Relaxed point defects in NaGeS2 (P-1)

Each is one defect in a periodic cell, named by the atoms that it adds and removes. Nearby atoms may have rearranged, and its site needn't be the most stable one. Unless it was free, the lattice is the bulk crystal's, which may come from another functional.

Ge in place of one S atom (Ge19Na18S35, charge +1, atomic moments summing to 0.6 μB), loosely relaxed in r2SCAN:
72
Lattice="-0.9021 -5.7411 -10.0812 -10.5591 -8.1201 -0.0808 -10.3117 8.7227 -0.1182" pbc="T T T"
Na -8.071 -5.671 -10.045
S -12.529 -11.374 -9.553
S -15.945 -2.735 -9.473
S -17.192 -7.139 -9.284
Ge -4.053 -3.845 -9.269
Ge -18.012 -3.333 -9.276
S -13.899 0.974 -9.292
S -10.52 -7.465 -9.159
Ge -11.113 -3.619 -9.16
S -9.001 -3.161 -9.224
Na -13.494 -8.788 -8.605
Na -6.421 -9.009 -8.22
Ge -4.546 -5.951 -8.169
Ge -18.331 -5.475 -8.201
Na -9.588 -0.567 -8.201
Ge -11.601 -5.746 -8.123
S -5.122 -2.506 -7.756
S -19.158 -1.994 -7.843
S -6.626 -6.248 -7.686
S -13.695 -6.131 -7.733
S -12.199 -2.26 -7.697
S -9.87 2.206 -7.706
Na -0.833 -4.125 -7.109
Na -14.876 -3.469 -6.946
Na -7.822 -3.832 -6.793
S -3.32 -5.467 -6.304
S -17.251 -5.047 -6.278
S -10.49 -5.266 -6.175
S -15.508 -0.892 -5.876
Ge -4.504 -3.558 -5.764
Ge -18.759 -3.056 -5.797
Ge -11.635 -3.323 -5.725
S -8.411 -1.253 -5.749
Na -8.838 1.44 -5.221
Na -5.71 -6.875 -5.105
Na -13.105 -6.407 -5.1
Ge -11.29 -9.071 -4.923
Ge -17.221 -1.452 -4.676
S -10.334 5.55 -4.709
S -6.221 -4.095 -4.564
Ge -10.147 -1.747 -4.564
S -13.367 -3.777 -4.516
Ge -3.059 -1.974 -4.479
S -4.51 -0.182 -4.063
S -11.323 0.181 -4.091
S -18.41 0.433 -4.087
Na -13.944 -1.164 -3.533
Na -6.954 -1.598 -3.372
S -11.792 -7.742 -2.784
S -16.424 -2.509 -2.731
S -9.581 -2.815 -2.593
S -8.133 1.047 -2.565
S -15.142 1.256 -2.633
S -3.067 -3.243 -2.508
Ge -17.224 0.85 -2.206
Na -10.83 4.853 -2.159
Na -12.102 -4.553 -2.082
Ge -3.4 0.222 -2.137
Ge -10.216 0.634 -2.142
Na -5.405 -4.804 -1.933
Na -7.518 3.569 -1.621
S -4.213 2.128 -1.218
S -12.789 -1.994 -1.054
Ge -10.687 -1.497 -1.093
Ge -17.5 -1.299 -1.134
S -11.363 2.293 -1.061
S -8.015 -6.198 -1.025
Ge -3.951 -1.833 -0.976
S -6.049 -2.301 -0.804
S -8.935 6.025 -0.756
Na -20.654 0.515 -0.366
Na -13.984 0.464 -0.152

Ge in place of one S atom (Ge19Na18S35, charge -1, atomic moments summing to 0.4 μB), relaxed in r2SCAN:
72
Lattice="-0.9021 -5.7411 -10.0812 -10.5591 -8.1201 -0.0808 -10.3117 8.7227 -0.1182" pbc="T T T"
Na -11.225 2.946 -10.18
Na -8.072 -5.608 -10.108
Na -14.936 -5.489 -10.142
S -12.573 -11.363 -9.364
S -15.958 -2.851 -9.424
Ge -18.041 -3.392 -9.269
Ge -11.193 -3.416 -9.345
S -9.018 -3.037 -9.32
S -17.387 -7.258 -9.231
S -10.472 -7.343 -9.234
Ge -4.107 -3.774 -9.156
S -13.776 1.08 -9.236
Na -13.124 -8.769 -8.356
Na -16.611 -0.325 -8.345
Ge -11.541 -5.572 -8.241
Ge -18.462 -5.526 -8.217
Na -9.688 -0.567 -8.229
Ge -4.547 -5.909 -8.108
S -6.625 -6.302 -7.659
S -13.604 -6.076 -7.715
S -19.143 -2.106 -7.731
S -9.986 2.214 -7.703
S -5.225 -2.495 -7.633
S -12.169 -2.251 -7.583
Na -7.865 -3.773 -6.867
Na -14.72 -3.565 -6.917
Na -0.872 -3.984 -6.772
S -10.355 -5.242 -6.282
S -17.303 -5.048 -6.295
S -3.397 -5.431 -6.175
S -12.043 -9.505 -5.77
Ge -18.556 -3.195 -5.768
S -8.4 -1.201 -5.756
S -15.424 -0.992 -5.802
Ge -4.646 -3.562 -5.665
Ge -11.547 -3.385 -5.698
Na -12.624 -6.704 -5.174
Na -16.03 1.789 -5.186
Na -9.063 1.536 -5.118
Ge -10.111 -1.783 -4.552
Ge -17.119 -1.573 -4.603
S -13.254 -3.972 -4.488
Ge -3.209 -1.928 -4.509
S -9.684 4.338 -4.476
S -6.325 -4.159 -4.447
S -11.405 0.038 -4.152
S -18.381 0.287 -4.096
S -4.442 -0.058 -3.984
Na -20.895 -1.202 -3.468
Na -13.871 -1.391 -3.424
Na -6.99 -1.557 -3.325
S -11.755 -7.383 -2.554
S -9.568 -2.797 -2.564
S -16.529 -2.637 -2.633
S -8.223 0.911 -2.555
S -15.151 1.129 -2.589
S -2.638 -3.016 -2.543
Ge -17.238 0.772 -2.163
Ge -10.4 0.785 -2.177
Ge -3.292 0.403 -2.052
Na -12.004 -4.593 -1.996
Na -5.073 -4.834 -1.923
Na -8.333 3.623 -1.936
Ge -11.751 2.66 -1.254
Ge -17.664 -1.363 -1.11
Ge -10.727 -1.406 -1.139
S -7.996 -6.212 -1.035
Ge -3.736 -1.731 -0.999
S -4.346 2.147 -1.046
S -12.778 -2.13 -0.929
S -9.175 6.164 -0.888
S -5.807 -2.324 -0.839

Ge in place of one S atom (Ge19Na18S35, charge -3, atomic moments summing to 0.5 μB), loosely relaxed in r2SCAN:
72
Lattice="-0.9021 -5.7411 -10.0812 -10.5591 -8.1201 -0.0808 -10.3117 8.7227 -0.1182" pbc="T T T"
Na -14.649 -5.331 -10.194
Na -11.21 2.971 -10.177
S -10.437 -8.081 -9.534
S -15.905 -2.902 -9.545
S -12.637 -11.39 -9.38
Ge -18.164 -2.831 -9.374
S -13.806 1.023 -9.279
S -17.383 -7.036 -9.191
Ge -4.163 -3.854 -9.204
S -8.92 -3.2 -9.216
Ge -10.905 -4.16 -8.915
Na -13.398 -8.803 -8.634
Na -16.507 -0.373 -8.476
Ge -18.61 -5.138 -8.425
Na -9.623 -0.584 -8.318
Ge -4.6 -5.983 -8.145
S -12.177 -2.584 -7.763
Ge -11.156 -6.503 -7.679
S -6.679 -6.375 -7.698
S -13.43 -6.269 -7.683
S -5.229 -2.54 -7.698
S -10.054 2.256 -7.736
S -9.677 -10.331 -6.984
Na -14.86 -3.6 -7.021
Na -11.335 4.489 -6.87
Na -7.887 -3.794 -6.723
S -17.588 -4.663 -6.374
S -3.437 -5.572 -6.237
Ge -11.054 -8.774 -5.904
S -15.624 -1.005 -5.869
S -8.499 -1.089 -5.833
S -10.318 -5.005 -5.672
Ge -4.489 -3.542 -5.684
Ge -11.697 -3.298 -5.676
Ge -18.937 -2.98 -5.586
Na -9.041 1.663 -5.167
Na -5.82 -6.922 -5.104
Na -12.886 -6.375 -5.035
Ge -10.269 -1.621 -4.685
Ge -2.74 -1.99 -4.616
Ge -17.273 -1.529 -4.564
S -6.22 -4.097 -4.494
S -13.475 -3.789 -4.503
S -9.94 4.3 -4.248
S -4.252 -0.231 -4.125
S -18.467 0.334 -4.069
S -11.38 0.279 -4.019
Na -6.995 -1.578 -3.454
Na -13.982 -1.251 -3.518
Na -20.882 -1.262 -3.184
S -9.609 -2.86 -2.88
S -15.12 1.157 -2.706
S -11.751 -7.402 -2.572
S -16.545 -2.547 -2.616
S -8.11 0.94 -2.562
S -2.599 -3.174 -2.488
Ge -17.221 0.896 -2.202
Na -12.007 -4.598 -2.126
Ge -3.282 0.279 -2.116
Ge -10.195 0.5 -2.074
Na -5.108 -4.874 -1.958
Na -8.668 3.572 -1.706
S -7.931 -6.028 -1.361
Ge -10.637 -1.705 -1.203
S -12.792 -2.094 -1.129
Ge -3.728 -1.848 -1.076
Ge -17.584 -1.226 -1.071
S -4.383 2.016 -1.126
S -5.827 -2.329 -0.924
S -11.218 2.056 -0.847
S -9.094 6.215 -0.806
Na -6.944 0.161 -0.092

Ge in place of one S atom (Ge19Na18S35, charge -5, atomic moments summing to 0.6 μB), relaxed in r2SCAN:
72
Lattice="-0.9021 -5.7411 -10.0812 -10.5591 -8.1201 -0.0808 -10.3117 8.7227 -0.1182" pbc="T T T"
Na -14.596 -5.291 -10.187
Na -11.317 2.906 -10.12
S -10.47 -8.215 -9.591
S -15.9 -2.905 -9.516
S -12.723 -11.432 -9.358
S -8.911 -3.102 -9.257
Ge -18.153 -2.833 -9.328
S -17.407 -7.08 -9.195
Ge -4.26 -3.871 -9.24
S -13.866 1.031 -9.126
Ge -10.898 -4.088 -8.966
Na -13.378 -8.83 -8.494
Na -16.524 -0.346 -8.469
Ge -18.563 -5.153 -8.399
Na -9.645 -0.536 -8.331
Ge -4.658 -5.96 -8.091
S -12.165 -2.485 -7.777
S -5.359 -2.532 -7.823
Ge -11.094 -6.49 -7.725
S -13.383 -6.191 -7.705
S -10.033 2.288 -7.724
S -6.749 -6.358 -7.647
S -9.804 -10.305 -6.982
Na -14.827 -3.61 -7.017
Na -7.867 -3.753 -6.758
Na -11.4 4.501 -6.823
S -17.514 -4.758 -6.365
S -3.51 -5.503 -6.195
Ge -11.238 -8.814 -6.008
S -15.603 -1.001 -5.865
S -8.502 -1.048 -5.837
S -10.267 -4.922 -5.713
Ge -4.522 -3.417 -5.698
Ge -11.679 -3.257 -5.714
Ge -18.943 -3.013 -5.654
Na -9.013 1.669 -5.154
Na -5.829 -6.881 -5.075
Na -12.736 -6.395 -5.023
Ge -2.608 -1.903 -4.99
Ge -10.276 -1.584 -4.694
Ge -17.278 -1.558 -4.59
S -6.243 -4.05 -4.486
S -13.434 -3.796 -4.516
S -4.097 -0.236 -4.218
S -9.867 4.231 -4.236
S -18.438 0.331 -4.077
S -11.386 0.306 -4.013
Na -13.992 -1.272 -3.505
Na -6.947 -1.567 -3.438
Na -10.509 6.78 -3.163
S -9.633 -2.814 -2.897
S -15.112 1.153 -2.686
S -16.544 -2.566 -2.607
S -11.699 -7.416 -2.486
S -8.118 0.913 -2.541
S -12.851 5.255 -2.251
Ge -17.22 0.878 -2.208
Ge -3.217 0.134 -2.132
Ge -10.214 0.514 -2.052
Na -12.06 -4.639 -2.042
Na -5.052 -4.839 -1.948
Na -8.654 3.596 -1.748
S -7.9 -6.047 -1.322
Ge -10.658 -1.707 -1.187
S -4.396 1.896 -1.207
S -12.819 -2.09 -1.104
Ge -17.594 -1.24 -1.082
Ge -3.648 -1.992 -1.034
S -5.809 -2.278 -0.89
S -11.205 2.151 -0.929
S -9.115 6.236 -0.849
Na -6.872 0.228 -0.089

S in place of one Na atom (Ge18Na17S37, charge +1), relaxed in r2SCAN:
72
Lattice="-0.9021 -5.7411 -10.0812 -10.5591 -8.1201 -0.0808 -10.3117 8.7227 -0.1182" pbc="T T T"
Na -11.445 -13.782 -10.052
S -15.853 -2.868 -9.478
S -12.653 -11.357 -9.351
Ge -17.946 -3.383 -9.35
S -17.376 -7.235 -9.25
S -9.013 -3.072 -9.289
S -10.415 -7.439 -9.181
Ge -4.147 -3.87 -9.176
Ge -11.108 -3.603 -9.191
S -13.847 0.978 -9.244
Na -13.369 -8.852 -8.419
Na -16.55 -0.346 -8.407
Ge -18.47 -5.49 -8.258
Na -9.685 -0.508 -8.253
Ge -4.651 -6.011 -8.144
Ge -11.523 -5.742 -8.144
S -18.986 -1.961 -7.899
S -6.747 -6.352 -7.727
S -13.599 -6.172 -7.684
S -12.213 -2.299 -7.677
S -9.972 2.272 -7.689
S -5.255 -2.592 -7.621
Na -14.775 -3.575 -6.93
Na -7.874 -3.82 -6.83
S -17.344 -4.966 -6.3
S -3.525 -5.644 -6.217
S -10.395 -5.248 -6.206
S -0.912 -3.553 -6.12
Ge -18.445 -3.009 -5.991
S -8.452 -1.201 -5.768
S -15.4 -0.975 -5.822
S -11.995 -9.716 -5.742
Ge -4.669 -3.746 -5.722
Ge -11.611 -3.352 -5.708
Na -9.069 1.503 -5.2
Na -5.823 -6.953 -5.125
Na -12.768 -6.514 -5.075
S -9.846 4.637 -4.802
Ge -10.151 -1.747 -4.553
Ge -17.094 -1.508 -4.611
S -13.32 -3.887 -4.495
S -6.352 -4.178 -4.449
Ge -3.285 -2.154 -4.436
S -4.361 -0.186 -4.062
S -11.392 0.13 -4.053
S -18.395 0.307 -4.111
Na -6.96 -1.548 -3.403
Na -13.902 -1.335 -3.428
Na -20.868 -1.062 -3.289
S -16.582 -2.651 -2.674
S -15.135 1.12 -2.656
S -11.767 -7.365 -2.6
S -9.544 -2.808 -2.59
S -8.171 1.048 -2.61
S -2.583 -3.13 -2.509
Ge -17.215 0.791 -2.194
Ge -3.283 0.32 -2.069
Ge -10.245 0.621 -2.128
Na -5.14 -4.879 -1.951
Na -12.102 -4.615 -1.959
Na -8.394 3.662 -1.749
S -7.936 -6.175 -1.086
Ge -10.655 -1.517 -1.073
Ge -17.646 -1.334 -1.125
S -4.399 2.036 -1.09
S -11.327 2.339 -1.097
Ge -3.737 -1.809 -1.014
S -5.821 -2.345 -0.928
S -12.742 -2.076 -0.949
S -9.167 6.197 -0.865
Na -13.89 0.373 -0.152
Na -7.001 0.169 -0.098

S in place of one Na atom (Ge18Na17S37, charge -1), relaxed in r2SCAN:
72
Lattice="-0.9021 -5.7411 -10.0812 -10.5591 -8.1201 -0.0808 -10.3117 8.7227 -0.1182" pbc="T T T"
Na -1.005 -5.688 -9.913
S -15.897 -2.817 -9.488
S -12.672 -11.295 -9.432
Ge -17.99 -3.365 -9.366
S -17.311 -7.208 -9.326
S -8.999 -3.044 -9.32
S -13.862 1.068 -9.269
S -10.442 -7.452 -9.192
Ge -4.169 -3.766 -9.218
Ge -11.089 -3.604 -9.205
Na -16.62 -0.304 -8.41
Ge -18.435 -5.503 -8.307
Na -9.671 -0.494 -8.275
Na -13.218 -8.885 -8.245
Ge -4.637 -5.906 -8.17
Ge -11.52 -5.737 -8.162
S -19.137 -2.041 -7.91
S -6.725 -6.297 -7.716
S -13.607 -6.104 -7.734
S -12.192 -2.313 -7.674
S -9.923 2.256 -7.719
S -5.245 -2.493 -7.642
Na -14.801 -3.56 -6.959
Na -7.805 -3.783 -6.836
S -17.331 -4.974 -6.362
S -3.407 -5.491 -6.322
S -10.374 -5.267 -6.229
Ge -18.596 -3.097 -5.974
S -15.439 -0.993 -5.87
S -11.959 -9.427 -5.732
Ge -4.543 -3.609 -5.729
Ge -11.616 -3.405 -5.712
S -8.492 -1.215 -5.748
Na -5.674 -6.914 -5.156
Na -9.194 1.593 -5.158
Na -12.707 -6.742 -5.134
Ge -17.168 -1.536 -4.69
S -6.245 -4.148 -4.491
S -13.337 -3.972 -4.535
Ge -3.096 -2 -4.54
Ge -10.181 -1.801 -4.536
S -11.176 3.55 -4.549
S -9.531 4.657 -4.25
S -18.36 0.362 -4.158
S -4.442 -0.148 -4.04
S -11.439 0.045 -4.049
Na -6.947 -1.588 -3.399
Na -13.953 -1.39 -3.446
Na -10.609 -9.664 -3.286
S -16.566 -2.609 -2.717
S -15.089 1.146 -2.679
S -9.582 -2.844 -2.567
S -8.199 0.98 -2.604
S -11.842 -7.309 -2.514
S -2.614 -3.03 -2.509
Ge -17.185 0.823 -2.251
Ge -3.38 0.394 -2.082
Ge -10.285 0.617 -2.147
Na -5.055 -4.81 -1.987
Na -12.153 -4.592 -1.977
Na -8.372 3.678 -1.853
Ge -17.627 -1.297 -1.175
S -7.907 -6.145 -1.144
Ge -10.701 -1.52 -1.074
S -4.488 2.125 -1.096
S -11.313 2.353 -1.094
Ge -3.779 -1.743 -1.044
S -5.862 -2.326 -0.892
S -12.784 -2.074 -0.925
S -9.145 6.262 -0.889
Na -13.927 0.397 -0.152
Na -6.956 0.211 -0.122

S in place of one Na atom (Ge18Na17S37, charge -3), loosely relaxed in r2SCAN:
72
Lattice="-0.9021 -5.7411 -10.0812 -10.5591 -8.1201 -0.0808 -10.3117 8.7227 -0.1182" pbc="T T T"
Na -14.994 -5.419 -10.134
Na -21.617 -4.925 -9.965
S -17.337 -7.317 -9.551
S -8.971 -2.961 -9.353
S -15.88 -2.822 -9.443
S -12.671 -11.274 -9.256
S -13.936 1.017 -9.345
S -10.369 -7.372 -9.228
Ge -11.054 -3.53 -9.206
Ge -17.985 -3.396 -9.237
Ge -4.155 -3.813 -9.106
Na -6.374 -9.056 -8.349
Na -9.497 -0.408 -8.301
Ge -4.677 -6.004 -8.198
Ge -11.448 -5.675 -8.171
Na -13.378 -8.846 -8.113
Ge -18.112 -5.618 -8.132
S -8.886 -10.618 -7.942
S -6.795 -6.305 -7.776
S -13.519 -6.051 -7.741
S -12.188 -2.253 -7.688
S -5.219 -2.602 -7.472
S -9.664 2.236 -7.523
Na -7.79 -3.818 -6.824
Na -15.001 -3.664 -6.842
S -16.632 -6.007 -6.597
S -3.589 -5.82 -6.248
S -10.354 -5.187 -6.21
Ge -18.641 -3.239 -6.197
S -15.546 -0.955 -5.896
Ge -11.625 -3.33 -5.725
S -8.445 -1.288 -5.733
S -12.024 -9.318 -5.649
Ge -4.51 -3.801 -5.649
Na -8.409 1.461 -5.199
Na -5.859 -6.977 -5.146
Na -12.941 -6.71 -5.074
S -11.419 4.01 -5.063
Ge -17.409 -1.498 -4.87
Ge -2.457 -2.879 -4.694
S -13.327 -3.885 -4.527
Ge -10.179 -1.745 -4.533
S -6.228 -4.167 -4.394
S -9.672 4.846 -4.365
S -8.139 -8.202 -4.058
S -11.387 0.148 -4.078
S -4.717 0.385 -3.943
Na -6.776 -1.481 -3.469
Na -14.119 -1.368 -3.471
Na -10.615 -9.457 -3.21
S -16.787 -2.64 -2.868
S -15.145 1.139 -2.651
S -9.596 -2.797 -2.567
S -8.189 1.019 -2.541
S -11.938 -7.197 -2.441
S -2.55 -3.121 -2.385
Ge -17.26 0.806 -2.27
Ge -3.52 0.509 -2.161
Ge -10.281 0.645 -2.14
Na -15.346 3.875 -2.004
Na -12.221 -4.559 -1.878
Na -8.567 3.775 -1.921
Ge -17.718 -1.328 -1.278
Ge -3.814 -1.675 -1.155
Ge -10.7 -1.482 -1.065
S -11.302 2.397 -1.106
S -7.957 -6.251 -1.023
S -5.885 -2.323 -0.965
S -12.782 -2.038 -0.899
S -4.507 2.181 -0.885
S -9.263 6.347 -0.857
Na -6.888 0.266 -0.17

S in place of one Na atom (Ge18Na17S37, charge -2, atomic moments summing to 0.7 μB), relaxed in r2SCAN:
72
Lattice="-0.9021 -5.7411 -10.0812 -10.5591 -8.1201 -0.0808 -10.3117 8.7227 -0.1182" pbc="T T T"
Na -1.026 -5.685 -9.879
S -15.838 -2.858 -9.545
Ge -17.981 -3.257 -9.44
S -13.913 1.067 -9.399
S -12.637 -11.314 -9.316
S -17.31 -7.119 -9.321
S -8.985 -3.039 -9.272
S -10.446 -7.427 -9.173
Ge -11.081 -3.579 -9.178
Ge -4.136 -3.797 -9.143
Na -16.563 -0.328 -8.505
Ge -18.421 -5.375 -8.302
Ge -4.676 -5.979 -8.227
Na -9.603 -0.442 -8.25
S -8.727 -10.476 -8.095
Na -13.179 -8.906 -8.124
Ge -11.517 -5.713 -8.14
S -6.781 -6.318 -7.792
S -13.596 -6.109 -7.717
S -12.185 -2.281 -7.66
S -9.898 2.311 -7.653
S -5.153 -2.581 -7.484
Na -14.842 -3.553 -6.94
Na -7.772 -3.812 -6.807
S -17.352 -4.846 -6.368
S -3.563 -5.828 -6.291
S -10.376 -5.242 -6.204
Ge -18.933 -3.057 -6.083
S -15.552 -1.025 -5.874
Ge -4.472 -3.816 -5.676
Ge -11.606 -3.365 -5.691
S -8.453 -1.219 -5.745
S -11.841 -9.506 -5.629
Na -5.861 -7.003 -5.194
Na -8.874 1.582 -5.161
Na -12.819 -6.805 -5.089
S -11.463 3.813 -4.861
Ge -17.335 -1.601 -4.764
Ge -2.411 -2.972 -4.654
S -13.321 -3.93 -4.523
Ge -10.153 -1.757 -4.522
S -6.202 -4.159 -4.434
S -18.427 0.367 -4.155
S -11.379 0.126 -4.052
S -4.686 0.407 -4.035
S -9.705 4.466 -4.046
Na -6.749 -1.453 -3.502
Na -14.033 -1.388 -3.479
Na -10.586 -9.612 -3.139
S -16.653 -2.634 -2.73
S -15.091 1.123 -2.737
S -9.565 -2.811 -2.563
S -8.172 0.986 -2.554
S -11.918 -7.277 -2.474
S -12.851 5.591 -2.473
Ge -17.19 0.818 -2.299
Ge -3.521 0.507 -2.226
Ge -10.255 0.619 -2.11
Na -15.299 3.882 -2.09
Na -12.209 -4.613 -1.91
Na -8.292 3.68 -1.758
S -7.879 -6.129 -1.24
Ge -3.832 -1.662 -1.195
Ge -17.623 -1.275 -1.178
Ge -10.698 -1.518 -1.06
S -11.306 2.353 -1.074
S -5.883 -2.339 -0.992
S -12.781 -2.074 -0.92
S -4.485 2.185 -0.931
S -9.139 6.286 -0.813
Na -6.887 0.23 -0.175
Na -13.967 0.365 -0.161

S in place of one Ge atom (Ge17Na18S37, charge +2), relaxed in r2SCAN:
72
Lattice="-0.9021 -5.7411 -10.0812 -10.5591 -8.1201 -0.0808 -10.3117 8.7227 -0.1182" pbc="T T T"
Na -14.834 -5.371 -10.185
S -12.425 -11.232 -9.432
S -9.055 -2.958 -9.365
S -15.94 -2.825 -9.433
S -13.74 0.798 -9.387
Ge -3.9 -3.794 -9.269
Ge -18.02 -3.391 -9.273
S -10.434 -7.404 -9.159
S -17.404 -7.266 -9.21
Ge -11.14 -3.532 -9.217
Na -13.264 -8.759 -8.394
Ge -4.126 -6.05 -8.317
Na -9.747 -0.453 -8.284
Na -16.642 -0.418 -8.291
Ge -11.528 -5.674 -8.162
Ge -18.479 -5.522 -8.221
S -19.129 -2.071 -7.758
S -13.6 -6.106 -7.693
S -5.105 -2.678 -7.683
S -12.248 -2.262 -7.679
S -10.028 2.279 -7.749
S -6.294 -6.024 -7.619
Na -14.829 -3.615 -6.915
Na -0.858 -3.994 -6.83
Na -8.171 -3.518 -6.825
S -17.365 -5.055 -6.276
Ge -5.241 -4.417 -6.26
S -3.301 -5.629 -6.244
S -10.387 -5.187 -6.225
Ge -18.581 -3.168 -5.792
S -15.424 -1.062 -5.818
Ge -11.647 -3.315 -5.71
S -8.516 -1.061 -5.73
S -12.36 -9.537 -5.609
Na -12.694 -6.557 -5.127
Na -15.918 1.525 -5.126
Na -9.189 1.669 -5.129
Ge -17.127 -1.602 -4.592
S -6.366 -4.182 -4.493
S -13.324 -3.922 -4.493
S -3.421 -1.885 -4.522
Ge -10.218 -1.677 -4.543
S -9.774 4.452 -4.545
S -18.331 0.3 -4.109
S -11.477 0.163 -4.013
S -4.439 -0.111 -3.94
Na -7.076 -1.499 -3.352
Na -13.947 -1.373 -3.376
Na -20.815 -1.175 -3.431
S -2.765 -2.972 -2.729
S -11.706 -7.391 -2.614
S -9.588 -2.77 -2.595
S -16.55 -2.669 -2.627
S -8.22 1.025 -2.558
S -15.1 1.143 -2.578
Ge -17.19 0.768 -2.165
Na -11.959 -4.542 -2.075
Ge -10.306 0.647 -2.101
Ge -3.196 0.382 -2.03
Na -8.56 3.752 -1.988
Na -5.239 -4.877 -1.884
S -7.942 -6.186 -1.065
Ge -17.64 -1.36 -1.107
S -4.266 2.111 -1.072
S -11.398 2.375 -1.095
Ge -3.788 -1.763 -1.05
Ge -10.7 -1.496 -1.048
S -12.769 -2.106 -0.914
S -9.18 6.257 -0.886
S -5.865 -2.225 -0.771
Na -20.537 0.797 -0.317
Na -7.002 0.364 -0.101

S in place of one Ge atom (Ge17Na18S37, charge -2), relaxed in r2SCAN:
72
Lattice="-0.9021 -5.7411 -10.0812 -10.5591 -8.1201 -0.0808 -10.3117 8.7227 -0.1182" pbc="T T T"
S -12.514 -11.38 -9.471
S -8.985 -3.023 -9.387
S -15.966 -2.828 -9.417
S -17.403 -7.23 -9.272
Ge -18.05 -3.361 -9.308
S -10.515 -7.527 -9.181
Ge -11.058 -3.623 -9.244
Ge -4.05 -3.754 -9.116
S -13.833 1.182 -9.144
Na -13.346 -8.809 -8.469
Na -6.235 -8.928 -8.299
Ge -18.493 -5.496 -8.266
Na -9.715 -0.529 -8.303
Ge -11.524 -5.749 -8.188
Ge -4.512 -5.835 -8.022
S -13.637 -6.035 -7.819
S -19.165 -2.074 -7.791
S -12.17 -2.32 -7.726
S -10.01 2.22 -7.747
S -6.625 -6.176 -7.606
S -5.038 -2.394 -7.554
Na -0.879 -3.939 -6.865
Na -14.818 -3.539 -6.941
Na -7.679 -3.685 -6.833
S -10.377 -5.28 -6.262
S -17.351 -5.009 -6.329
S -12.078 -9.452 -6.146
S -3.297 -5.434 -6.133
Ge -11.596 -3.406 -5.758
Ge -18.599 -3.14 -5.821
S -8.473 -1.18 -5.769
S -15.473 -0.937 -5.838
Ge -4.345 -3.459 -5.639
Na -13.048 -6.899 -5.189
Na -9.087 1.588 -5.151
Na -5.705 -6.796 -5.056
S -2.81 -2.146 -4.684
S -13.322 -3.947 -4.588
Ge -10.157 -1.799 -4.569
Ge -17.179 -1.506 -4.64
S -9.734 4.362 -4.555
S -6.057 -3.949 -4.412
S -11.421 0.059 -4.064
S -18.417 0.347 -4.109
S -4.895 0.677 -3.82
Na -13.954 -1.379 -3.483
Na -6.733 -1.392 -3.413
Na -10.791 6.675 -3.283
S -11.925 -7.498 -2.677
S -16.572 -2.604 -2.69
S -9.575 -2.872 -2.613
S -8.217 0.949 -2.574
S -15.159 1.15 -2.628
Ge -3.515 0.305 -2.195
Ge -17.254 0.811 -2.194
Ge -10.28 0.539 -2.118
Na -12.251 -4.778 -2.046
Na -8.475 3.684 -2.026
Na -15.291 3.958 -1.999
S -12.835 5.189 -1.836
S -7.986 -6.165 -1.077
Ge -10.717 -1.603 -1.098
Ge -17.686 -1.328 -1.149
S -11.358 2.26 -1.107
S -12.816 -2.137 -1.012
Ge -3.727 -1.882 -1.025
S -4.359 2.11 -0.898
S -9.188 6.168 -0.919
S -5.883 -2.285 -0.812
Na -6.687 0.346 -0.182
Na -13.873 0.452 -0.205
Na -0.264 -0.157 -0.053

S in place of one Ge atom (Ge17Na18S37, charge -4), relaxed in r2SCAN:
72
Lattice="-0.9021 -5.7411 -10.0812 -10.5591 -8.1201 -0.0808 -10.3117 8.7227 -0.1182" pbc="T T T"
S -10.483 -8.477 -9.595
S -12.578 -11.443 -9.505
S -15.979 -2.83 -9.412
Ge -18.062 -3.363 -9.297
S -8.917 -2.965 -9.298
S -17.46 -7.238 -9.248
Ge -4.112 -3.768 -9.155
S -13.876 1.197 -9.166
Ge -10.907 -3.908 -8.976
Na -13.211 -8.749 -8.591
Na -6.359 -8.918 -8.311
Ge -18.535 -5.497 -8.253
Na -9.864 -0.553 -8.329
Ge -4.584 -5.833 -8.037
Ge -11.039 -6.191 -7.835
S -13.349 -6.043 -7.845
S -12.187 -2.354 -7.76
S -19.161 -2.074 -7.766
S -10.065 2.265 -7.755
S -6.684 -6.174 -7.571
S -5.031 -2.363 -7.593
Na -14.714 -3.658 -7.025
Na -0.889 -3.909 -6.896
Na -7.794 -3.583 -6.759
S -17.375 -5.019 -6.323
S -12.041 -9.432 -6.192
S -3.327 -5.426 -6.171
S -10.268 -4.878 -5.863
S -8.564 -0.977 -5.858
S -15.504 -0.896 -5.871
Ge -18.594 -3.137 -5.797
Ge -4.336 -3.423 -5.686
Ge -11.705 -3.218 -5.715
Na -13.041 -6.792 -5.235
Na -9.142 1.65 -5.064
Na -5.723 -6.763 -5.039
S -2.749 -2.165 -4.735
Ge -10.287 -1.58 -4.668
S -13.446 -3.859 -4.577
Ge -17.167 -1.494 -4.632
S -9.747 4.393 -4.539
S -6.037 -3.88 -4.434
S -18.42 0.356 -4.096
S -11.433 0.266 -3.922
S -4.874 0.615 -3.901
Na -13.933 -1.302 -3.509
Na -6.87 -1.36 -3.443
Na -10.768 6.721 -3.313
S -9.57 -2.837 -2.931
S -11.93 -7.485 -2.715
S -16.564 -2.566 -2.676
S -15.169 1.19 -2.61
S -8.191 0.955 -2.507
Ge -3.52 0.301 -2.248
Ge -17.259 0.829 -2.173
Na -12.204 -4.736 -2.142
Ge -10.231 0.43 -1.96
Na -5.005 -4.735 -1.874
S -12.841 5.194 -1.882
Na -8.794 3.585 -1.811
Ge -10.623 -1.856 -1.154
S -7.991 -6.138 -1.07
S -12.81 -2.154 -1.142
Ge -3.73 -1.874 -1.068
Ge -17.696 -1.315 -1.141
S -4.401 2.08 -0.95
S -9.216 6.222 -0.95
S -11.253 2.126 -0.905
S -5.881 -2.249 -0.83
Na -13.573 0.468 -0.196
Na -0.318 -0.157 -0.07
Na -6.741 0.404 -0.13
